Relaxed crystal structures

BN (Fmm2), relaxed in HSE06+D3:
{"group": "Fmm2", "cell": {"a": 2.492, "b": 6.653, "c": 4.31}, "sites": [["B", "4a", 0, 0, 0], ["N", "4a", 0, 0, 0.3335]]}

InB31N32 (Imm2), relaxed in HSE06+D3:
{"group": "Imm2", "cell": {"a": 10.1, "b": 13.1, "c": 8.743}, "sites": [["In", "2a", 0, 0, 0], ["B", "2a", 0, 0, 0.4962], ["B", "2b", 0, 0.5, 0.0055], ["B", "2b", 0, 0.5, 0.5019], ["B", "4c", 0.1299, 0, 0.7353], ["B", "4c", 0.1351, 0, 0.2632], ["B", "4c", 0.2567, 0, 0.5026], ["B", "4c", 0.2628, 0, 0.0048], ["B", "4c", 0.376, 0, 0.7541], ["B", "4c", 0.3791, 0, 0.2539], ["B", "4d", 0, 0.2494, 0.8342], ["B", "4d", 0, 0.2499, 0.3348], ["B", "8e", 0.1253, 0.2499, 0.0848], ["B", "8e", 0.125, 0.2498, 0.5846], ["B", "8e", 0.2499, 0.251, 0.3346], ["N", "2a", 0, 0, 0.3323], ["N", "2a", 0, 0, 0.7882], ["N", "2b", 0, 0.5, 0.3367], ["N", "2b", 0, 0.5, 0.8395], ["N", "4c", 0.1298, 0, 0.5732], ["N", "4c", 0.1581, 0, 0.107], ["N", "4c", 0.2506, 0, 0.8348], ["N", "4c", 0.2587, 0, 0.3419], ["N", "4c", 0.3774, 0, 0.5892], ["N", "4c", 0.3829, 0, 0.0875], ["N", "4d", 0, 0.2491, 0.1679], ["N", "4d", 0, 0.25, 0.6678], ["N", "8e", 0.1249, 0.2484, 0.918], ["N", "8e", 0.125, 0.2503, 0.4179], ["N", "8e", 0.2499, 0.2491, 0.668]]}

B32AsN31 (Imm2), relaxed in HSE06+D3:
{"group": "Imm2", "cell": {"a": 10.074, "b": 13.196, "c": 8.722}, "sites": [["B", "2a", 0, 0, 0.0005], ["B", "2a", 0, 0, 0.4624], ["B", "2b", 0, 0.5, 0], ["B", "2b", 0, 0.5, 0.5014], ["B", "4c", 0.1293, 0, 0.2412], ["B", "4c", 0.1518, 0, 0.7671], ["B", "4c", 0.2526, 0, 0.4977], ["B", "4c", 0.2565, 0, 0.0046], ["B", "4c", 0.3774, 0, 0.2513], ["B", "4c", 0.3811, 0, 0.7505], ["B", "4d", 0, 0.2494, 0.6654], ["B", "4d", 0, 0.2499, 0.1655], ["B", "8e", 0.1249, 0.25, 0.9154], ["B", "8e", 0.1251, 0.2506, 0.4155], ["B", "8e", 0.2499, 0.2503, 0.6653], ["As", "2a", 0, 0, 0.6653], ["N", "2a", 0, 0, 0.1641], ["N", "2b", 0, 0.5, 0.1654], ["N", "2b", 0, 0.5, 0.6674], ["N", "4c", 0.1314, 0, 0.4034], ["N", "4c", 0.1321, 0, 0.9276], ["N", "4c", 0.2554, 0, 0.1666], ["N", "4c", 0.2615, 0, 0.666], ["N", "4c", 0.3767, 0, 0.4164], ["N", "4c", 0.3778, 0, 0.917], ["N", "4d", 0, 0.2502, 0.3321], ["N", "4d", 0, 0.2507, 0.8323], ["N", "8e", 0.125, 0.2498, 0.0821], ["N", "8e", 0.1252, 0.2511, 0.582], ["N", "8e", 0.2499, 0.2496, 0.8321]]}

B31AsN32 (Imm2), relaxed in HSE06+D3:
{"group": "Imm2", "cell": {"a": 10.048, "b": 13.162, "c": 8.699}, "sites": [["B", "2a", 0, 0, 0], ["B", "2a", 0, 0, 0.4977], ["B", "2b", 0, 0.5, 0.0047], ["B", "4c", 0.1219, 0, 0.7485], ["B", "4c", 0.1242, 0, 0.249], ["B", "4c", 0.2401, 0, 0.9992], ["B", "4c", 0.2457, 0, 0.5], ["B", "4c", 0.368, 0, 0.7418], ["B", "4c", 0.3707, 0, 0.2622], ["B", "4d", 0, 0.2496, 0.1652], ["B", "4d", 0, 0.2504, 0.6648], ["B", "8e", 0.1249, 0.2502, 0.4152], ["B", "8e", 0.125, 0.2501, 0.915], ["B", "8e", 0.25, 0.2497, 0.6651], ["As", "2b", 0, 0.5, 0.5012], ["N", "2a", 0, 0, 0.1659], ["N", "2a", 0, 0, 0.6638], ["N", "2b", 0, 0.5, 0.1697], ["N", "2b", 0, 0.5, 0.6994], ["N", "4c", 0.1199, 0, 0.9149], ["N", "4c", 0.1236, 0, 0.4145], ["N", "4c", 0.2443, 0, 0.6629], ["N", "4c", 0.2497, 0, 0.1673], ["N", "4c", 0.3516, 0, 0.9021], ["N", "4c", 0.3725, 0, 0.4251], ["N", "4d", 0, 0.2494, 0.3316], ["N", "4d", 0, 0.2504, 0.8317], ["N", "8e", 0.1252, 0.2494, 0.5819], ["N", "8e", 0.125, 0.2499, 0.0817], ["N", "8e", 0.25, 0.2498, 0.8318]]}

BiB31N32 (Imm2), relaxed in HSE06+D3:
{"group": "Imm2", "cell": {"a": 10.127, "b": 13.321, "c": 8.765}, "sites": [["Bi", "2a", 0, 0, 0], ["B", "2a", 0, 0, 0.4947], ["B", "2b", 0, 0.5, 0.0068], ["B", "2b", 0, 0.5, 0.5021], ["B", "4c", 0.1313, 0, 0.7319], ["B", "4c", 0.1372, 0, 0.2663], ["B", "4c", 0.2582, 0, 0.5031], ["B", "4c", 0.2656, 0, 0.0053], ["B", "4c", 0.3761, 0, 0.755], ["B", "4c", 0.3802, 0, 0.2549], ["B", "4d", 0, 0.2513, 0.3371], ["B", "4d", 0, 0.2516, 0.8371], ["B", "8e", 0.125, 0.2501, 0.5871], ["B", "8e", 0.125, 0.2517, 0.087], ["B", "8e", 0.25, 0.2495, 0.337], ["N", "2a", 0, 0, 0.3311], ["N", "2a", 0, 0, 0.7774], ["N", "2b", 0, 0.5, 0.3373], ["N", "2b", 0, 0.5, 0.8409], ["N", "4c", 0.1307, 0, 0.5708], ["N", "4c", 0.1656, 0, 0.1123], ["N", "4c", 0.2501, 0, 0.8353], ["N", "4c", 0.2606, 0, 0.3435], ["N", "4c", 0.3777, 0, 0.5906], ["N", "4c", 0.3844, 0, 0.0884], ["N", "4d", 0, 0.2508, 0.6704], ["N", "4d", 0, 0.2524, 0.1705], ["N", "8e", 0.125, 0.2504, 0.4204], ["N", "8e", 0.1251, 0.2523, 0.9203], ["N", "8e", 0.25, 0.2494, 0.6704]]}

GeB31N32 (Imm2), relaxed in r2SCAN+rVV10:
{"group": "Imm2", "cell": {"a": 10.079, "b": 12.953, "c": 8.739}, "sites": [["Ge", "2a", 0, 0, 0], ["B", "2a", 0, 0, 0.4989], ["B", "2b", 0, 0.5, 0.0044], ["B", "2b", 0, 0.5, 0.5022], ["B", "4c", 0.1296, 0, 0.7406], ["B", "4c", 0.1311, 0, 0.261], ["B", "4c", 0.2541, 0, 0.5025], ["B", "4c", 0.259, 0, 0.0029], ["B", "4c", 0.376, 0, 0.7533], ["B", "4c", 0.3775, 0, 0.2537], ["B", "4d", 0, 0.2489, 0.7622], ["B", "4d", 0, 0.2496, 0.2627], ["B", "8e", 0.1251, 0.2485, 0.0124], ["B", "8e", 0.125, 0.2496, 0.5124], ["B", "8e", 0.25, 0.2498, 0.7625], ["N", "2a", 0, 0, 0.3345], ["N", "2a", 0, 0, 0.806], ["N", "2b", 0, 0.5, 0.3367], ["N", "2b", 0, 0.5, 0.8382], ["N", "4c", 0.1277, 0, 0.5786], ["N", "4c", 0.1453, 0, 0.0999], ["N", "4c", 0.2503, 0, 0.8357], ["N", "4c", 0.2551, 0, 0.3397], ["N", "4c", 0.3764, 0, 0.588], ["N", "4c", 0.3795, 0, 0.0871], ["N", "4d", 0, 0.2486, 0.0966], ["N", "4d", 0, 0.2492, 0.596], ["N", "8e", 0.1249, 0.2486, 0.846], ["N", "8e", 0.1251, 0.2498, 0.3462], ["N", "8e", 0.25, 0.2495, 0.096]]}

GaB31N32 (Imm2), relaxed in HSE06+D3:
{"group": "Imm2", "cell": {"a": 10.051, "b": 13.115, "c": 8.703}, "sites": [["Ga", "2a", 0, 0, 0], ["B", "2a", 0, 0, 0.4972], ["B", "2b", 0, 0.5, 0.0033], ["B", "2b", 0, 0.5, 0.501], ["B", "4c", 0.1286, 0, 0.7397], ["B", "4c", 0.1318, 0, 0.2588], ["B", "4c", 0.2544, 0, 0.5014], ["B", "4c", 0.259, 0, 0.0026], ["B", "4c", 0.3757, 0, 0.7524], ["B", "4c", 0.3777, 0, 0.2523], ["B", "4d", 0, 0.2495, 0.8354], ["B", "4d", 0, 0.2499, 0.3358], ["B", "8e", 0.1252, 0.2499, 0.0858], ["B", "8e", 0.125, 0.2499, 0.5856], ["B", "8e", 0.2499, 0.2507, 0.3356], ["N", "2a", 0, 0, 0.3325], ["N", "2a", 0, 0, 0.8029], ["N", "2b", 0, 0.5, 0.3353], ["N", "2b", 0, 0.5, 0.8371], ["N", "4c", 0.1281, 0, 0.5763], ["N", "4c", 0.1475, 0, 0.0989], ["N", "4c", 0.2505, 0, 0.8339], ["N", "4c", 0.2558, 0, 0.3388], ["N", "4c", 0.3766, 0, 0.5868], ["N", "4c", 0.3803, 0, 0.0859], ["N", "4d", 0, 0.2493, 0.1689], ["N", "4d", 0, 0.2499, 0.6689], ["N", "8e", 0.1249, 0.2488, 0.919], ["N", "8e", 0.125, 0.2502, 0.4189], ["N", "8e", 0.2499, 0.2494, 0.669]]}

SbB31N32 (Imm2), relaxed in HSE06+D3:
{"group": "Imm2", "cell": {"a": 10.104, "b": 13.345, "c": 8.748}, "sites": [["Sb", "2a", 0, 0, 0], ["B", "2a", 0, 0, 0.4955], ["B", "2b", 0, 0.5, 0.0059], ["B", "2b", 0, 0.5, 0.502], ["B", "4c", 0.1308, 0, 0.7339], ["B", "4c", 0.1358, 0, 0.2646], ["B", "4c", 0.2572, 0, 0.5027], ["B", "4c", 0.264, 0, 0.0045], ["B", "4c", 0.3761, 0, 0.7543], ["B", "4c", 0.3796, 0, 0.2543], ["B", "4d", 0, 0.2514, 0.3356], ["B", "4d", 0, 0.2517, 0.8357], ["B", "8e", 0.125, 0.2502, 0.5856], ["B", "8e", 0.1249, 0.2517, 0.0855], ["B", "8e", 0.25, 0.2492, 0.3356], ["N", "2a", 0, 0, 0.3314], ["N", "2a", 0, 0, 0.7849], ["N", "2b", 0, 0.5, 0.3369], ["N", "2b", 0, 0.5, 0.84], ["N", "4c", 0.1299, 0, 0.5724], ["N", "4c", 0.1602, 0, 0.1085], ["N", "4c", 0.2502, 0, 0.8351], ["N", "4c", 0.2592, 0, 0.3422], ["N", "4c", 0.3774, 0, 0.5896], ["N", "4c", 0.3832, 0, 0.0878], ["N", "4d", 0, 0.2508, 0.669], ["N", "4d", 0, 0.2528, 0.1691], ["N", "8e", 0.125, 0.2503, 0.4189], ["N", "8e", 0.1252, 0.2528, 0.9188], ["N", "8e", 0.25, 0.2495, 0.6689]]}

B32PN31 (Imm2), relaxed in HSE06+D3:
{"group": "Imm2", "cell": {"a": 10.054, "b": 13.179, "c": 8.705}, "sites": [["B", "2a", 0, 0, 0.0004], ["B", "2a", 0, 0, 0.4685], ["B", "2b", 0, 0.5, 0], ["B", "2b", 0, 0.5, 0.5012], ["B", "4c", 0.1285, 0, 0.2426], ["B", "4c", 0.1476, 0, 0.7644], ["B", "4c", 0.2522, 0, 0.4981], ["B", "4c", 0.2554, 0, 0.0039], ["B", "4c", 0.377, 0, 0.2511], ["B", "4c", 0.3801, 0, 0.7505], ["B", "4d", 0, 0.2493, 0.6658], ["B", "4d", 0, 0.2499, 0.1659], ["B", "8e", 0.1251, 0.2505, 0.4159], ["B", "8e", 0.1249, 0.2499, 0.9158], ["B", "8e", 0.2499, 0.2502, 0.6658], ["P", "2a", 0, 0, 0.6656], ["N", "2a", 0, 0, 0.1645], ["N", "2b", 0, 0.5, 0.1657], ["N", "2b", 0, 0.5, 0.6672], ["N", "4c", 0.1304, 0, 0.4055], ["N", "4c", 0.1309, 0, 0.926], ["N", "4c", 0.2545, 0, 0.1666], ["N", "4c", 0.2597, 0, 0.666], ["N", "4c", 0.3765, 0, 0.4165], ["N", "4c", 0.3774, 0, 0.9169], ["N", "4d", 0, 0.2501, 0.3326], ["N", "4d", 0, 0.2504, 0.8327], ["N", "8e", 0.125, 0.2498, 0.0826], ["N", "8e", 0.1251, 0.2508, 0.5824], ["N", "8e", 0.2499, 0.2496, 0.8325]]}

AlB31N32 (Imm2), relaxed in HSE06+D3:
{"group": "Imm2", "cell": {"a": 10.043, "b": 13.083, "c": 8.696}, "sites": [["Al", "2a", 0, 0, 0], ["B", "2a", 0, 0, 0.4975], ["B", "2b", 0, 0.5, 0.003], ["B", "2b", 0, 0.5, 0.501], ["B", "4c", 0.128, 0, 0.7406], ["B", "4c", 0.1313, 0, 0.2577], ["B", "4c", 0.254, 0, 0.5012], ["B", "4c", 0.258, 0, 0.0027], ["B", "4c", 0.3757, 0, 0.7522], ["B", "4c", 0.3774, 0, 0.2521], ["B", "4d", 0, 0.2477, 0.1675], ["B", "4d", 0, 0.2494, 0.667], ["B", "8e", 0.1254, 0.248, 0.9168], ["B", "8e", 0.1249, 0.2497, 0.4171], ["B", "8e", 0.2499, 0.2493, 0.167], ["N", "2a", 0, 0, 0.3327], ["N", "2a", 0, 0, 0.8065], ["N", "2b", 0, 0.5, 0.3351], ["N", "2b", 0, 0.5, 0.8368], ["N", "4c", 0.1278, 0, 0.577], ["N", "4c", 0.1448, 0, 0.0971], ["N", "4c", 0.2506, 0, 0.8338], ["N", "4c", 0.2552, 0, 0.3383], ["N", "4c", 0.3765, 0, 0.5865], ["N", "4c", 0.3798, 0, 0.0856], ["N", "4d", 0, 0.2446, 0.0003], ["N", "4d", 0, 0.2495, 0.5004], ["N", "8e", 0.125, 0.249, 0.2504], ["N", "8e", 0.1251, 0.2495, 0.7503], ["N", "8e", 0.25, 0.2492, 0.0003]]}
